Relaxed structures: P21/c XeF4(10-2) on P63/mmc WS2(0001)

2 cells of XeF4(10-2) on 10 of WS2(0001), with [010] along [1-100]; the film is strained by −2.8% and −3.2% in the plane and +2.6% along its normal. The learned potential PET-MAD placed the film on the substrate, for up to three pairs of terminations. DFT then relaxed up to 6 Å on each side of the interface, with the rest of the substrate held and the rest of the film rigid, and the same atoms of each slab alone.

The interface (96 F, 80 S, 40 W and 24 Xe atoms), relaxed in r2SCAN+rVV10:
240
Lattice="0 5.4861 0 -15.837 0 0 0 0 60.48" pbc="T T F"
S -14.252 0.913 7.437
S -11.085 0.913 7.437
S -7.917 0.913 7.437
S -4.75 0.913 7.437
S -1.582 0.913 7.437
S -12.668 3.656 7.437
S -9.501 3.656 7.437
S -6.334 3.656 7.437
S -3.166 3.656 7.437
S 0.001 3.656 7.437
W -12.67 1.827 8.999
W -9.503 1.827 8.999
W -6.335 1.827 8.999
W -3.168 1.827 8.999
W -0.001 1.827 8.999
W -14.254 4.57 8.999
W -11.086 4.57 8.999
W -7.919 4.57 8.999
W -4.752 4.57 8.999
W -1.584 4.57 8.999
S -14.253 0.914 10.561
S -11.086 0.914 10.561
S -7.918 0.914 10.561
S -4.751 0.914 10.561
S -1.584 0.914 10.561
S -12.669 3.657 10.561
S -9.502 3.657 10.561
S -6.335 3.657 10.561
S -3.167 3.657 10.561
S 0 3.657 10.561
S -12.67 1.829 13.614
S -9.502 1.829 13.614
S -6.335 1.829 13.614
S -3.167 1.829 13.614
S 0 1.829 13.614
S -14.253 4.572 13.614
S -11.086 4.572 13.614
S -7.918 4.572 13.614
S -4.751 4.572 13.614
S -1.584 4.572 13.614
W -14.253 0.914 15.176
W -11.086 0.914 15.176
W -7.918 0.914 15.176
W -4.751 0.914 15.176
W -1.584 0.914 15.176
W -12.67 3.657 15.176
W -9.502 3.657 15.176
W -6.335 3.657 15.176
W -3.167 3.657 15.176
W 0 3.657 15.176
S -12.67 1.829 16.737
S -9.502 1.829 16.737
S -6.335 1.829 16.737
S -3.167 1.829 16.737
S 0 1.829 16.737
S -14.253 4.572 16.737
S -11.086 4.572 16.737
S -7.918 4.572 16.737
S -4.751 4.572 16.737
S -1.584 4.572 16.737
S -14.253 0.914 19.823
S -11.086 0.914 19.823
S -7.918 0.914 19.823
S -4.751 0.914 19.823
S -1.584 0.914 19.823
S -12.67 3.657 19.823
S -9.502 3.657 19.823
S -6.335 3.657 19.823
S -3.167 3.657 19.823
S 0 3.657 19.823
W -12.67 1.829 21.385
W -9.502 1.829 21.385
W -6.335 1.829 21.385
W -3.167 1.829 21.385
W 0 1.829 21.385
W -14.253 4.572 21.385
W -11.086 4.572 21.385
W -7.918 4.572 21.385
W -4.751 4.572 21.385
W -1.584 4.572 21.385
S -14.253 0.914 22.947
S -11.086 0.914 22.947
S -7.918 0.914 22.947
S -4.751 0.914 22.947
S -1.584 0.914 22.947
S -12.67 3.657 22.947
S -9.502 3.657 22.947
S -6.335 3.657 22.947
S -3.167 3.657 22.947
S 0 3.657 22.947
S -14.247 2.734 26.131
S -11.081 2.733 26.131
S -7.911 2.732 26.129
S -4.746 2.732 26.132
S -1.576 2.733 26.131
S -15.831 5.476 26.131
S -12.662 5.476 26.133
S -9.497 5.475 26.13
S -6.327 5.476 26.131
S -3.161 5.477 26.131
W -15.83 1.818 27.694
W -12.664 1.818 27.694
W -9.496 1.819 27.69
W -6.329 1.818 27.696
W -3.161 1.821 27.693
W -14.247 4.564 27.694
W -11.079 4.561 27.697
W -7.912 4.562 27.691
W -4.744 4.56 27.693
W -1.578 4.561 27.694
S -14.246 2.739 29.255
S -11.081 2.727 29.253
S -7.916 2.736 29.254
S -4.745 2.733 29.261
S -1.574 2.731 29.256
S -15.835 5.474 29.256
S -12.663 5.476 29.261
S -9.492 5.479 29.256
S -6.327 5.47 29.254
S -3.162 5.481 29.253
F -14.688 1.144 31.831
F -6.783 1.545 31.832
F -2.877 3.939 31.824
F -10.771 4.218 31.836
F -12.267 1.455 33.108
F -4.342 1.463 33.097
F -0.422 3.801 33.069
F -8.303 4.071 33.056
Xe -14.136 1.232 33.694
Xe -6.219 1.384 33.687
Xe -2.283 4.021 33.675
Xe -10.167 4.17 33.683
F -0.194 1.031 34.184
F -8.122 1.303 34.165
F -4.171 4.231 34.172
F -12.059 4.262 34.203
F -2.675 1.33 35.44
F -10.595 1.37 35.442
F -14.549 4.036 35.433
F -6.649 4.037 35.439
F -13.623 1.288 35.601
F -5.698 1.256 35.588
F -9.624 4.132 35.582
F -1.741 4.11 35.575
F -8.243 1.924 36.906
F -0.32 1.898 36.879
F -12.198 3.457 36.91
F -4.29 3.452 36.897
Xe -10.05 1.3 37.337
Xe -2.127 1.28 37.332
Xe -14.008 4.075 37.329
Xe -6.095 4.08 37.331
F -11.84 0.666 37.817
F -3.918 0.657 37.815
F -15.801 4.697 37.811
F -7.878 4.714 37.831
F -14.192 1.428 38.901
F -6.273 1.428 38.901
F -10.231 3.972 38.901
F -2.313 3.972 38.901
F -9.559 1.203 39.235
F -1.641 1.203 39.235
F -13.531 4.148 39.23
F -5.613 4.148 39.23
F -11.861 2.152 40.269
F -3.943 2.152 40.269
F -15.822 3.185 40.283
F -7.903 3.185 40.283
Xe -13.564 1.308 40.773
Xe -5.646 1.308 40.773
Xe -9.6 4.061 40.771
Xe -1.682 4.061 40.771
F -15.271 0.465 41.263
F -7.353 0.465 41.263
F -11.3 4.933 41.252
F -3.381 4.933 41.252
F -9.639 1.428 42.312
F -1.72 1.428 42.312
F -13.597 3.972 42.312
F -5.679 3.972 42.312
F -12.925 1.203 42.645
F -5.007 1.203 42.645
F -8.979 4.148 42.641
F -1.06 4.148 42.641
F -15.227 2.152 43.68
F -7.309 2.152 43.68
F -11.269 3.185 43.693
F -3.351 3.185 43.693
Xe -9.011 1.308 44.183
Xe -1.093 1.308 44.183
Xe -12.966 4.061 44.181
Xe -5.048 4.061 44.181
F -10.719 0.465 44.673
F -2.8 0.465 44.673
F -14.666 4.933 44.662
F -6.747 4.933 44.662
F -13.005 1.428 45.722
F -5.086 1.428 45.722
F -9.045 3.972 45.722
F -1.126 3.972 45.722
F -8.373 1.203 46.056
F -0.454 1.203 46.056
F -12.345 4.148 46.051
F -4.426 4.148 46.051
F -10.729 1.87 47.222
F -2.81 1.87 47.222
F -14.701 3.535 47.23
F -6.783 3.535 47.23
Xe -12.583 1.351 47.663
Xe -4.665 1.351 47.663
Xe -8.638 4.047 47.666
Xe -0.719 4.047 47.666
F -14.431 0.819 48.106
F -6.513 0.819 48.106
F -10.489 4.578 48.097
F -2.571 4.578 48.097
F -9.034 1.351 49.41
F -1.115 1.351 49.41
F -13.011 4.053 49.416
F -5.093 4.053 49.416
F -12.125 1.319 49.597
F -4.207 1.319 49.597
F -8.188 4.079 49.6
F -0.27 4.079 49.6
F -14.573 1.554 50.94
F -6.654 1.554 50.94
F -10.648 3.826 50.958
F -2.729 3.826 50.958
Xe -8.579 1.313 51.346
Xe -0.661 1.313 51.346
Xe -12.574 4.061 51.354
Xe -4.656 4.061 51.354
F -10.483 1.063 51.848
F -2.565 1.063 51.848
F -14.487 4.299 51.832
F -6.569 4.299 51.832
F -8.096 1.279 53.24
F -0.178 1.279 53.24
F -12.121 4.058 53.255
F -4.203 4.058 53.255

The strained slab of P21/c XeF4(10-2) alone (96 F and 24 Xe atoms), relaxed in r2SCAN+rVV10:
120
Lattice="0 5.4861 0 -15.837 0 0 0 0 34.56" pbc="T T F"
F -2.762 4.01 6.548
F -14.638 1.315 6.554
F -6.729 1.318 6.551
F -10.691 4.028 6.551
F -12.233 1.403 7.898
F -4.336 1.41 7.898
F -8.297 3.947 7.886
F -0.369 3.932 7.879
Xe -14.127 1.294 8.424
Xe -6.229 1.301 8.426
Xe -2.258 4.038 8.42
Xe -10.185 4.051 8.422
F -8.138 1.195 8.893
F -0.199 1.181 8.879
F -4.163 4.148 8.886
F -12.094 4.16 8.885
F -10.647 1.32 10.223
F -2.729 1.315 10.224
F -14.602 4.035 10.215
F -6.689 4.028 10.217
F -13.642 1.265 10.335
F -5.749 1.266 10.339
F -9.697 4.075 10.334
F -1.78 4.069 10.335
F -8.304 1.817 11.684
F -0.38 1.815 11.685
F -12.263 3.516 11.686
F -4.336 3.52 11.679
Xe -10.132 1.265 12.123
Xe -2.209 1.269 12.123
Xe -14.089 4.069 12.118
Xe -6.165 4.064 12.118
F -11.955 0.716 12.594
F -4.033 0.718 12.586
F -7.986 4.62 12.584
F -0.072 4.619 12.586
F -14.306 1.413 13.705
F -6.388 1.413 13.705
F -10.346 3.956 13.705
F -2.428 3.956 13.705
F -9.674 1.187 14.039
F -1.756 1.187 14.039
F -13.646 4.132 14.034
F -5.728 4.132 14.034
F -11.976 2.136 15.073
F -4.058 2.136 15.073
F -8.018 3.169 15.087
F -0.1 3.169 15.087
Xe -13.679 1.293 15.577
Xe -5.76 1.293 15.577
Xe -9.715 4.045 15.575
Xe -1.796 4.045 15.575
F -15.386 0.449 16.067
F -7.468 0.449 16.067
F -11.415 4.917 16.056
F -3.496 4.917 16.056
F -9.754 1.413 17.116
F -1.835 1.413 17.116
F -13.712 3.956 17.116
F -5.794 3.956 17.116
F -13.04 1.187 17.449
F -5.122 1.187 17.449
F -9.094 4.132 17.445
F -1.175 4.132 17.445
F -15.342 2.136 18.483
F -7.424 2.136 18.483
F -11.384 3.169 18.497
F -3.465 3.169 18.497
Xe -9.126 1.293 18.987
Xe -1.208 1.293 18.987
Xe -13.081 4.045 18.985
Xe -5.162 4.045 18.985
F -10.833 0.449 19.477
F -2.915 0.449 19.477
F -14.78 4.917 19.466
F -6.862 4.917 19.466
F -13.12 1.413 20.526
F -5.201 1.413 20.526
F -9.16 3.956 20.526
F -1.241 3.956 20.526
F -8.488 1.187 20.86
F -0.569 1.187 20.86
F -12.46 4.132 20.855
F -4.541 4.132 20.855
F -10.844 1.854 22.026
F -2.925 1.854 22.026
F -14.816 3.519 22.034
F -6.898 3.519 22.034
Xe -12.698 1.335 22.466
Xe -4.779 1.335 22.466
Xe -8.752 4.031 22.47
Xe -0.834 4.031 22.47
F -14.546 0.803 22.91
F -6.628 0.803 22.91
F -10.604 4.562 22.901
F -2.685 4.562 22.901
F -9.149 1.335 24.214
F -1.23 1.335 24.214
F -13.126 4.037 24.22
F -5.208 4.037 24.22
F -12.24 1.303 24.401
F -4.322 1.303 24.401
F -8.303 4.063 24.404
F -0.385 4.063 24.404
F -14.688 1.538 25.744
F -6.769 1.538 25.744
F -10.763 3.81 25.762
F -2.844 3.81 25.762
Xe -8.694 1.297 26.15
Xe -0.776 1.297 26.15
Xe -12.689 4.045 26.158
Xe -4.771 4.045 26.158
F -14.602 4.283 26.636
F -6.683 4.283 26.636
F -10.598 1.047 26.652
F -2.68 1.047 26.652
F -8.211 1.263 28.043
F -0.292 1.263 28.043
F -12.236 4.042 28.059
F -4.318 4.042 28.059
